Relaxed crystal structures

Ge5Si (Pbam), relaxed in r2SCAN:
{"group": "Pbam", "cell": {"a": 11.38, "b": 12.141, "c": 3.981}, "sites": [["Ge", "4g", 0.0412, 0.0934, 0], ["Ge", "4g", 0.261, 0.1151, 0], ["Ge", "4g", 0.3998, 0.9602, 0], ["Si", "4h", 0.9881, 0.1949, 0.5], ["Ge", "4h", 0.1228, 0.3465, 0.5], ["Ge", "4h", 0.2964, 0.2296, 0.5]]}

GeSi5 (Pbam), relaxed in r2SCAN:
{"group": "Pbam", "cell": {"a": 11.104, "b": 11.783, "c": 3.871}, "sites": [["Ge", "4g", 0.0451, 0.094, 0], ["Si", "4g", 0.2636, 0.118, 0], ["Si", "4g", 0.3994, 0.9636, 0], ["Si", "4h", 0.9884, 0.1999, 0.5], ["Si", "4h", 0.1253, 0.352, 0.5], ["Si", "4h", 0.2932, 0.2307, 0.5]]}

Ge9Si (Cmcm), relaxed in r2SCAN:
{"group": "Cmcm", "cell": {"a": 3.995, "b": 29.439, "c": 7.807}, "sites": [["Ge", "8f", 0, 0.0355, 0.0842], ["Ge", "8f", 0, 0.5809, 0.0162], ["Ge", "4c", 0, 0.6355, 0.25], ["Ge", "4c", 0, 0.3747, 0.25], ["Si", "4c", 0, 0.18, 0.25], ["Ge", "4c", 0, 0.825, 0.25], ["Ge", "8f", 0, 0.2259, 0.001]]}

Ge5Si (Pbam), relaxed in r2SCANh:
{"group": "Pbam", "cell": {"a": 11.355, "b": 12.096, "c": 3.973}, "sites": [["Ge", "4g", 0.0413, 0.0935, 0], ["Ge", "4g", 0.2608, 0.1153, 0], ["Ge", "4g", 0.3997, 0.9604, 0], ["Si", "4h", 0.9882, 0.195, 0.5], ["Ge", "4h", 0.123, 0.3469, 0.5], ["Ge", "4h", 0.2963, 0.2297, 0.5]]}

Ge7Si (P63mc), relaxed in r2SCANh:
{"group": "P6_3mc", "cell": {"a": 7.927, "c": 6.54}, "sites": [["Si", "2b", "1/3", "2/3", 0], ["Ge", "6c", 0.8327, 0.1673, 0.0006], ["Ge", "2b", "1/3", "2/3", 0.3686], ["Ge", "6c", 0.8313, 0.1687, 0.3766]]}

Ge (P41212), relaxed in r2SCAN:
{"group": "P4_12_12", "cell": {"a": 9.247, "c": 5.442}, "sites": [["Ge", "8b", 0.9755, 0.1504, 0.4209], ["Ge", "8b", 0.0689, 0.3611, 0.2011], ["Ge", "4a", 0.2987, 0.2987, 0]]}

Ge7Si (Pm), relaxed in r2SCAN:
{"group": "Pm", "cell": {"a": 11.465, "b": 3.989, "c": 12.095, "beta": 90.03}, "sites": [["Ge", "1a", 0.0434, 0, 0.092], ["Ge", "1a", 0.9567, 0, 0.9083], ["Ge", "1a", 0.4569, 0, 0.5931], ["Ge", "1a", 0.5434, 0, 0.4089], ["Ge", "1a", 0.2604, 0, 0.1149], ["Ge", "1a", 0.7399, 0, 0.8866], ["Ge", "1a", 0.2405, 0, 0.6179], ["Ge", "1a", 0.7603, 0, 0.3859], ["Ge", "1a", 0.4004, 0, 0.9602], ["Ge", "1a", 0.6006, 0, 0.0421], ["Ge", "1a", 0.0991, 0, 0.4651], ["Ge", "1a", 0.898, 0, 0.5428], ["Ge", "1b", 0.9863, 0.5, 0.1963], ["Ge", "1b", 0.0121, 0.5, 0.803], ["Ge", "1b", 0.5124, 0.5, 0.6987], ["Ge", "1b", 0.4883, 0.5, 0.3031], ["Ge", "1b", 0.1231, 0.5, 0.3515], ["Si", "1b", 0.8757, 0.5, 0.6524], ["Si", "1b", 0.3777, 0.5, 0.8506], ["Si", "1b", 0.6232, 0.5, 0.1518], ["Ge", "1b", 0.2926, 0.5, 0.2301], ["Ge", "1b", 0.7089, 0.5, 0.7709], ["Ge", "1b", 0.2097, 0.5, 0.7336], ["Ge", "1b", 0.7906, 0.5, 0.2697]]}

Ge4Si (P41212), relaxed in r2SCAN:
{"group": "P4_12_12", "cell": {"a": 9.17, "c": 5.379}, "sites": [["Ge", "8b", 0.9745, 0.1518, 0.4235], ["Ge", "8b", 0.0721, 0.3606, 0.1952], ["Si", "4a", 0.2999, 0.2999, 0]]}
